Relaxed surfaces of CoGa (R-3m)

Miller indices refer to the conventional cell with roughly a = 8.0 Å, c = 19.6 Å. A slab's termination, or an adsorbate's site, needn't be the most stable one. Unless it was free, the lattice is the bulk crystal's, which may come from another functional.

A (10-14) slab (45 Co and 45 Ga atoms, net moment 29.2 μB), relaxed in r2SCAN with the first 30 atoms held:
90
Lattice="8.0134 0 0 0 11.3322 0 0 0 24.1426" pbc="T T F"
Co 0 1.376 11.026
Ga 2.003 2.833 11.036
Ga 6.01 2.833 11.036
Co 4.007 4.29 11.045
Ga 1.897 5.605 11.016
Ga 6.117 5.605 11.016
Co 0 7.129 11.031
Co 4.007 7.083 11.035
Ga 2.003 8.499 11.036
Ga 6.01 8.499 11.036
Co 0 9.915 11.037
Co 4.007 9.87 11.041
Ga 2.11 0.062 11.055
Ga 5.903 0.062 11.055
Ga 0 0 13.039
Co 4.007 0 13.039
Ga 4.007 2.744 12.952
Ga 0 2.89 12.958
Ga 0 5.666 13.039
Ga 4.007 5.666 13.039
Co 2.037 7.076 13.015
Co 5.977 7.076 13.015
Co 1.973 9.92 13.004
Co 6.04 9.92 13.004
Co 1.973 1.413 13.074
Co 6.04 1.413 13.074
Co 2.037 4.257 13.063
Co 5.977 4.257 13.063
Ga 0 8.443 13.12
Ga 4.007 8.589 13.126
Ga 1.994 2.83 6.818
Ga 6.019 2.83 6.818
Ga 2.038 0.027 6.931
Ga 5.975 0.027 6.931
Ga 1.935 5.692 6.971
Ga 6.078 5.692 6.971
Co 4.007 7.03 7.035
Ga 2.006 8.516 6.953
Ga 6.007 8.516 6.953
Co 0 9.984 7.043
Co 0 1.453 7.053
Co 4.007 1.49 7.102
Co 0 4.203 7.126
Co 4.007 4.232 7.056
Ga 0 8.392 8.887
Ga 4.007 8.577 8.903
Ga 0 0.004 9.037
Co 1.962 1.427 9.041
Co 6.052 1.427 9.041
Co 2.044 4.231 8.993
Co 5.969 4.231 8.993
Co 0 5.688 8.98
Ga 4.007 5.671 9.044
Ga 4.007 11.295 8.962
Co 2.025 7.069 9.076
Co 5.988 7.069 9.076
Co 1.965 9.929 9.076
Co 6.048 9.929 9.076
Ga 4.007 2.738 9.163
Ga 0 2.93 9.158
Co 4.007 1.474 15.001
Co 0 4.231 15.036
Co 4.007 4.239 15.044
Co 4.007 7.035 14.995
Ga 2.037 8.477 15.029
Ga 5.976 8.477 15.029
Ga 2.126 11.287 15.006
Ga 5.888 11.287 15.006
Co 0 1.406 15.055
Ga 1.998 2.838 15.055
Ga 6.016 2.838 15.055
Ga 1.95 5.707 15.066
Ga 6.064 5.707 15.066
Co 0 9.956 15.166
Co 0 5.707 16.897
Co 2.046 1.387 17.002
Co 5.968 1.387 17.002
Co 1.991 4.263 17.035
Co 6.023 4.263 17.035
Co 2.111 7.081 17.033
Co 5.903 7.081 17.033
Co 1.814 9.896 16.988
Co 6.199 9.896 16.988
Ga 4.007 8.629 17.09
Ga 4.007 11.246 17.128
Ga 0 2.848 17.191
Ga 4.007 2.82 17.215
Ga 4.007 5.625 17.227
Ga 0 8.22 17.186
Ga 0 0.143 17.268
